Relaxed crystal structures

GeSb3Se6 (R3), relaxed in vdW-DF-cx:
{"group": "R3", "cell": {"a": 6.954, "c": 19.585}, "sites": [["Ge", "3a", 0, 0, 0], ["Sb", "3a", 0, 0, 0.1853], ["Sb", "3a", 0, 0, 0.5137], ["Sb", "3a", 0, 0, 0.6986], ["Se", "9b", 0.0136, 0.3533, 0.2713], ["Se", "9b", 0.0136, 0.6341, 0.7611]]}

LaPd3H6 (R3), relaxed in vdW-DF-cx:
{"group": "R3", "cell": {"a": 5.009, "c": 13.463}, "sites": [["La", "3a", 0, 0, 0], ["Pd", "3a", 0, 0, 0.2332], ["Pd", "3a", 0, 0, 0.5465], ["Pd", "3a", 0, 0, 0.7638], ["H", "9b", -0.0001, 0.35, 0.4921], ["H", "9b", 0.1552, 0.8155, 0.3121]]}

Ta6C3N (R3), relaxed in vdW-DF-cx:
{"group": "R3", "cell": {"a": 5.378, "c": 15.028}, "sites": [["Ta", "9b", -0.0003, 0.3268, 0], ["Ta", "9b", 0.0083, 0.6687, 0.1668], ["C", "3a", 0, 0, 0.0895], ["C", "3a", 0, 0, 0.4106], ["C", "3a", 0, 0, 0.9101], ["N", "3a", 0, 0, 0.5907]]}

Zr6CN3 (R3), relaxed in vdW-DF-cx:
{"group": "R3", "cell": {"a": 5.642, "c": 15.7}, "sites": [["Zr", "9b", 0.0001, 0.6731, 0], ["Zr", "9b", 0.0046, 0.3257, 0.4995], ["C", "3a", 0, 0, 0.0894], ["N", "3a", 0, 0, 0.4105], ["N", "3a", 0, 0, 0.5883], ["N", "3a", 0, 0, 0.9112]]}

Zr3N2 (R-3c), relaxed in vdW-DF-cx:
{"group": "R-3c", "cell": {"a": 5.612, "c": 15.612}, "sites": [["Zr", "18e", 0.3256, 0, 0.25], ["N", "12c", 0, 0, 0.3385]]}

ZrN (Fm-3m), relaxed in vdW-DF-cx:
{"group": "Fm-3m", "cell": {"a": 4.563}, "sites": [["Zr", "4a", 0, 0, 0], ["N", "4b", 0.5, 0.5, 0.5]]}

LiPb3O6 (R3), relaxed in vdW-DF-cx:
{"group": "R3", "cell": {"a": 5.666, "c": 15.023}, "sites": [["Li", "3a", 0, 0, 0], ["Pb", "3a", 0, 0, 0.2206], ["Pb", "3a", 0, 0, 0.5091], ["Pb", "3a", 0, 0, 0.7226], ["O", "9b", 0.0135, 0.7141, 0.1144], ["O", "9b", 0.037, 0.3712, 0.278]]}

NaPb3O6 (R3), relaxed in vdW-DF-cx:
{"group": "R3", "cell": {"a": 5.772, "c": 15.345}, "sites": [["Na", "3a", 0, 0, 0], ["Pb", "3a", 0, 0, 0.219], ["Pb", "3a", 0, 0, 0.5126], ["Pb", "3a", 0, 0, 0.7236], ["O", "9b", 0.0045, 0.6994, 0.1208], ["O", "9b", 0.0657, 0.3682, 0.28]]}

Na3HgF6 (R3), relaxed in vdW-DF-cx:
{"group": "R3", "cell": {"a": 5.818, "c": 15.335}, "sites": [["Na", "3a", 0, 0, 0], ["Na", "3a", 0, 0, 0.2094], ["Na", "3a", 0, 0, 0.4947], ["Hg", "3a", 0, 0, 0.7021], ["F", "9b", 0.0423, 0.3482, 0.7718], ["F", "9b", 0.0473, 0.6744, 0.2754]]}

Li3ZnF6 (R3), relaxed in vdW-DF-cx:
{"group": "R3", "cell": {"a": 5.049, "c": 13.699}, "sites": [["Li", "3a", 0, 0, 0], ["Li", "3a", 0, 0, 0.2057], ["Li", "3a", 0, 0, 0.4923], ["Zn", "3a", 0, 0, 0.6956], ["F", "9b", -0.0011, 0.6968, 0.6037], ["F", "9b", 0.0295, 0.3452, 0.7676]]}
